Crystal record: Li2CaGeSe4 (I-42m)

Li2CaGeSe4 was derived from Li2PbGeSe4 (I-42m; itself a constructed crystal) by replacing Pb by Ca.

PBEsol: plane-wave DFT (GPAW), gave the structure
G0W0@HSE06: many-body GW (VASP), at the PBEsol geometry
PET-OMat-S: machine-learned potential, relaxed for itself

Computing times, on virtual CPUs of a shared Intel Xeon server
Method | k-points | One run
PBEsol (GPAW) | 5×5×5 | 79 s on 2 CPUs
r2SCAN (GPAW) | 5×5×5 | 3.2 min on 2 CPUs
mBEEF (VASP) | 5×5×5 | not given
HSE06 (VASP) | 3×3×3 | not given
G0W0@HSE06 (VASP) | 2×2×2 | not given
evGW@r2SCAN (VASP) | 2×2×2 | not given
PET-OMat-S | n/a | under 1 s on 1 CPU
One run is the wall time to compute the 8-atom cell from scratch, at fixed geometry with those k-points, plus any analysis of its bands, orbitals and charges, which differs between methods. Semilocal runs correct the energies, forces and stresses of HSE06 (VASP) for a coarse k-mesh, and a single run's time leaves them out.

The G0W0@HSE06 gap is rough, as its basis and k-mesh aren't fully converged.

Property | Method and value
Band gap (eV) | PBEsol gives 1.02, G0W0@HSE06 gives 2.76
Formation energy (eV/atom) | PBEsol gives −1.075, PET-OMat-S gives −1.079
Volume per atom (Å³) | PBEsol gives 22.49, PET-OMat-S gives 23.52
Bulk modulus (GPa) | PBEsol gives 37, PET-OMat-S gives 35
Harmonic-mean electron mass (m_e) | PBEsol gives 0.357
Harmonic-mean hole mass (m_e) | PBEsol gives 0.51

In PBEsol the gap is direct; the valence edge is mainly Se p; the conduction edge is mainly Ge s and Se p. evGW@r2SCAN tends to overestimate gaps. The self-consistent evGW@r2SCAN in the program VASP gives a band gap of 3.01 eV. mBEEF in the program VASP disagrees on the harmonic-mean hole mass, giving 0.72 m_e.

At 0 K, PBEsol finds no imaginary vibration at the zone centre.

The crystal is tetragonal (I-42m). Its primitive cell in POSCAR format:
Li2CaGeSe4
1.0
-3.4431 3.4431 3.7947
3.4431 -3.4431 3.7947
3.4431 3.4431 -3.7947
Li Ge Se Ca
2 1 4 1
Direct
0.75 0.25 0.5
0.25 0.75 0.5
0.5 0.5 0
0.522 0.522 0.3988
0.478 0.8769 0
0.1231 0.1231 0.6012
0.8769 0.478 0
0 0 0